Relaxed surfaces of Fe2Ni3 (C2/m)

Miller indices refer to the conventional cell with roughly a = 8.0 Å, b = 3.5 Å, c = 5.6 Å, beta = 134.9°. A slab's termination, or an adsorbate's site, needn't be the most stable one. Unless it was free, the lattice is the bulk crystal's, which may come from another functional.

A (31-1) slab (10 Fe and 15 Ni atoms, net moment 38.2 μB), relaxed in RPBE:
25
Lattice="4.4259 0 0 2.1963 6.3299 0 0 0 22.5142" pbc="T T F"
Fe 0.787 1.291 7.115
Ni 2.972 2.544 7.135
Ni 5.178 3.773 7.134
Ni 2.957 5.067 7.13
Fe 5.181 6.281 7.168
Fe 2.2 3.833 9.129
Ni 0.006 0.009 9.177
Ni 2.205 1.286 9.17
Fe 4.405 2.513 9.206
Ni 4.418 5.064 9.201
Fe 1.464 0.023 11.22
Ni 3.673 1.253 11.261
Ni 1.444 2.528 11.257
Ni 3.641 3.804 11.253
Fe 5.85 5.034 11.294
Fe 2.91 2.544 13.308
Ni 5.109 3.771 13.345
Ni 2.882 5.048 13.337
Ni 5.092 6.322 13.313
Fe 0.689 1.224 13.385
Fe 4.329 5.105 15.346
Ni 2.137 1.284 15.38
Ni 4.343 2.513 15.38
Fe 2.102 3.766 15.399
Ni 6.554 6.319 15.384

A (31-1) slab with H added as an adsorbate (20 Fe, 1 H and 30 Ni atoms, net moment 76.1 μB), relaxed in RPBE with the first 30 atoms held:
51
Lattice="-2.2296 6.3299 0 -8.8518 0 0 0 0 22.5142" pbc="T T F"
Fe -8.065 1.291 5.865
Fe -3.639 1.291 5.865
Ni -5.88 2.544 5.885
Ni -1.454 2.544 5.885
Ni -8.1 3.773 5.884
Ni -3.674 3.773 5.884
Ni -10.321 5.067 5.88
Ni -5.895 5.067 5.88
Fe -8.096 6.281 5.918
Fe -3.67 6.281 5.918
Ni -8.845 0.009 7.927
Ni -4.42 0.009 7.927
Ni -6.647 1.286 7.92
Ni -2.221 1.286 7.92
Fe -6.652 3.833 7.879
Fe -2.226 3.833 7.879
Fe -8.873 2.513 7.956
Fe -4.447 2.513 7.956
Ni -8.859 5.064 7.951
Ni -4.434 5.064 7.951
Fe -7.387 0.023 9.97
Fe -2.961 0.023 9.97
Ni -5.178 1.253 10.011
Ni -0.753 1.253 10.011
Ni -7.408 2.528 10.007
Ni -2.982 2.528 10.007
Ni -9.637 3.804 10.003
Ni -5.211 3.804 10.003
Fe -7.428 5.034 10.044
Fe -3.002 5.034 10.044
Fe -8.163 1.224 12.133
Fe -3.741 1.225 12.135
Fe -5.946 2.548 12.059
Fe -1.516 2.543 12.061
Ni -8.163 3.768 12.092
Ni -3.744 3.776 12.097
Ni -10.392 5.05 12.086
Ni -5.969 5.053 12.07
Ni -8.184 6.322 12.068
Ni -3.758 6.318 12.063
Ni -6.719 1.287 14.119
Ni -2.272 1.306 14.123
Ni -8.925 2.514 14.127
Ni -4.501 2.497 14.118
Fe -2.335 3.777 14.146
Fe -8.95 5.094 14.09
Fe -4.543 5.105 14.119
Ni -2.301 6.317 14.13
Fe -6.718 3.767 14.16
Ni -6.729 6.327 14.159
H -6.047 5.108 15.155

A (31-1) slab with H added as an adsorbate (20 Fe, 1 H and 30 Ni atoms, net moment 76.1 μB), relaxed in RPBE with the first 30 atoms held:
51
Lattice="-2.2296 6.3299 0 -8.8518 0 0 0 0 22.5142" pbc="T T F"
Fe -8.065 1.291 5.865
Fe -3.639 1.291 5.865
Ni -5.88 2.544 5.885
Ni -1.454 2.544 5.885
Ni -8.1 3.773 5.884
Ni -3.674 3.773 5.884
Ni -10.321 5.067 5.88
Ni -5.895 5.067 5.88
Fe -8.096 6.281 5.918
Fe -3.67 6.281 5.918
Ni -8.845 0.009 7.927
Ni -4.42 0.009 7.927
Ni -6.647 1.286 7.92
Ni -2.221 1.286 7.92
Fe -6.652 3.833 7.879
Fe -2.226 3.833 7.879
Fe -8.873 2.513 7.956
Fe -4.447 2.513 7.956
Ni -8.859 5.064 7.951
Ni -4.434 5.064 7.951
Fe -7.387 0.023 9.97
Fe -2.961 0.023 9.97
Ni -5.178 1.253 10.011
Ni -0.753 1.253 10.011
Ni -7.408 2.528 10.007
Ni -2.982 2.528 10.007
Ni -9.637 3.804 10.003
Ni -5.211 3.804 10.003
Fe -7.428 5.034 10.044
Fe -3.002 5.034 10.044
Fe -8.168 1.226 12.131
Fe -3.742 1.233 12.141
Fe -5.942 2.543 12.052
Fe -1.52 2.546 12.058
Ni -8.163 3.77 12.097
Ni -3.744 3.772 12.088
Ni -10.392 5.05 12.088
Ni -5.973 5.053 12.083
Ni -8.186 6.324 12.058
Ni -3.764 6.32 12.069
Ni -4.505 0.016 14.122
Ni -6.729 1.277 14.117
Ni -2.285 1.288 14.126
Ni -8.932 2.515 14.126
Ni -4.508 2.531 14.147
Fe -2.315 3.78 14.143
Fe -8.928 5.1 14.088
Fe -4.539 5.118 14.117
Ni -2.302 6.325 14.133
Fe -6.734 3.769 14.173
H -5.192 3.775 15.119

A (31-1) slab with H added as an adsorbate (20 Fe, 1 H and 30 Ni atoms, net moment 76.1 μB), relaxed in RPBE with the first 30 atoms held:
51
Lattice="-2.2296 6.3299 0 -8.8518 0 0 0 0 22.5142" pbc="T T F"
Fe -8.065 1.291 5.865
Fe -3.639 1.291 5.865
Ni -5.88 2.544 5.885
Ni -1.454 2.544 5.885
Ni -8.1 3.773 5.884
Ni -3.674 3.773 5.884
Ni -10.321 5.067 5.88
Ni -5.895 5.067 5.88
Fe -8.096 6.281 5.918
Fe -3.67 6.281 5.918
Ni -8.845 0.009 7.927
Ni -4.42 0.009 7.927
Ni -6.647 1.286 7.92
Ni -2.221 1.286 7.92
Fe -6.652 3.833 7.879
Fe -2.226 3.833 7.879
Fe -8.873 2.513 7.956
Fe -4.447 2.513 7.956
Ni -8.859 5.064 7.951
Ni -4.434 5.064 7.951
Fe -7.387 0.023 9.97
Fe -2.961 0.023 9.97
Ni -5.178 1.253 10.011
Ni -0.753 1.253 10.011
Ni -7.408 2.528 10.007
Ni -2.982 2.528 10.007
Ni -9.637 3.804 10.003
Ni -5.211 3.804 10.003
Fe -7.428 5.034 10.044
Fe -3.002 5.034 10.044
Fe -8.159 1.222 12.131
Fe -3.732 1.228 12.129
Fe -5.939 2.543 12.053
Fe -1.516 2.541 12.061
Ni -8.168 3.77 12.09
Ni -3.742 3.776 12.103
Ni -10.392 5.048 12.084
Ni -5.967 5.046 12.081
Ni -8.172 6.32 12.079
Ni -3.759 6.326 12.059
Ni -6.716 1.284 14.127
Ni -8.94 2.511 14.126
Ni -4.518 2.527 14.121
Fe -6.76 3.756 14.133
Fe -2.323 3.763 14.148
Fe -8.951 5.103 14.098
Fe -4.514 5.098 14.099
Ni -2.285 6.315 14.126
Ni -2.287 1.278 14.166
Ni -6.731 6.321 14.163
H -3.104 0.104 15.11

A (31-1) slab (20 Fe and 30 Ni atoms, net moment 76.3 μB), relaxed in RPBE with the first 30 atoms held:
50
Lattice="-2.2296 6.3299 0 -8.8518 0 0 0 0 22.5142" pbc="T T F"
Fe -8.065 1.291 5.865
Fe -3.639 1.291 5.865
Ni -5.88 2.544 5.885
Ni -1.454 2.544 5.885
Ni -8.1 3.773 5.884
Ni -3.674 3.773 5.884
Ni -10.321 5.067 5.88
Ni -5.895 5.067 5.88
Fe -8.096 6.281 5.918
Fe -3.67 6.281 5.918
Ni -8.845 0.009 7.927
Ni -4.42 0.009 7.927
Ni -6.647 1.286 7.92
Ni -2.221 1.286 7.92
Fe -6.652 3.833 7.879
Fe -2.226 3.833 7.879
Fe -8.873 2.513 7.956
Fe -4.447 2.513 7.956
Ni -8.859 5.064 7.951
Ni -4.434 5.064 7.951
Fe -7.387 0.023 9.97
Fe -2.961 0.023 9.97
Ni -5.178 1.253 10.011
Ni -0.753 1.253 10.011
Ni -7.408 2.528 10.007
Ni -2.982 2.528 10.007
Ni -9.637 3.804 10.003
Ni -5.211 3.804 10.003
Fe -7.428 5.034 10.044
Fe -3.002 5.034 10.044
Fe -8.162 1.224 12.135
Fe -3.735 1.224 12.134
Fe -5.941 2.544 12.056
Fe -1.515 2.544 12.057
Ni -8.168 3.771 12.093
Ni -3.741 3.771 12.093
Ni -10.395 5.049 12.086
Ni -5.969 5.049 12.086
Ni -8.185 6.323 12.062
Ni -3.758 6.322 12.062
Ni -6.715 1.288 14.13
Ni -2.288 1.288 14.129
Ni -8.936 2.517 14.13
Ni -4.509 2.516 14.128
Fe -6.75 3.769 14.146
Fe -2.324 3.77 14.147
Fe -8.948 5.11 14.095
Fe -4.523 5.109 14.095
Ni -6.724 6.324 14.132
Ni -2.297 6.323 14.133
